Relaxed structures from a DFT study of a free-standing 0.59 nm thick (001) film of NbAs (I41md); 4 atomic layers, unlike faces with the top one Nb-terminated, with 8.3 Cl atoms/nm² adsorbed in an ordered layer on the top face

They can include metastable forms, forms that only their symmetry keeps from distorting, and reference structures, such as a clean host or a free molecule. Many lattices were held, and may come from another functional.

A film (2 As, 1 Cl and 2 Nb atoms), relaxed in PBEsol:
5
Lattice="3.4692 0 0 0 3.4692 0 0 0 18.9" pbc="T T F"
As 1.759 0.009 7.516
Nb 0.026 1.744 8.458
As 1.761 1.743 10.433
Nb 0.026 0.009 11.334
Cl 3.453 3.462 13.607

A film (2 As, 1 Cl and 2 Nb atoms), relaxed in PBEsol:
5
Lattice="3.4692 0 0 0 3.4692 0 0 0 18.9" pbc="T T F"
As 1.578 0.178 7.492
Nb 3.313 1.913 8.478
As 1.578 1.913 10.412
Nb 3.313 0.178 11.401
Cl 1.578 0.178 13.232

A film (2 As, 1 Cl and 2 Nb atoms), relaxed in r2SCAN:
5
Lattice="3.4692 0 0 0 3.4692 0 0 0 18.9" pbc="T T F"
As 1.578 0.178 7.424
Nb 3.313 1.913 8.456
As 1.578 1.913 10.407
Nb 3.313 0.178 11.432
Cl 1.578 0.178 13.295

A film (2 As, 1 Cl and 2 Nb atoms), relaxed in PBEsol:
5
Lattice="3.4692 0 0 0 3.4692 0 0 0 18.9" pbc="T T F"
As 1.755 0.005 7.402
Nb 0.021 1.739 8.374
As 1.755 1.739 10.326
Nb 0.021 0.005 11.355
Cl 0.021 1.739 13.159

A film (2 As, 1 Cl and 2 Nb atoms), relaxed in r2SCAN:
5
Lattice="3.4692 0 0 0 3.4692 0 0 0 18.9" pbc="T T F"
As 1.755 0.005 7.34
Nb 0.021 1.739 8.355
As 1.755 1.739 10.326
Nb 0.021 0.005 11.376
Cl 0.021 1.739 13.219

A film (2 As, 1 Cl and 2 Nb atoms, net moment 0.7 μB), relaxed in r2SCAN:
5
Lattice="3.4692 0 0 0 3.4692 0 0 0 18.9" pbc="T T F"
As 1.755 0.005 7.342
Nb 0.021 1.739 8.35
As 1.755 1.739 10.334
Nb 0.021 0.005 11.369
Cl 0.021 1.739 13.219
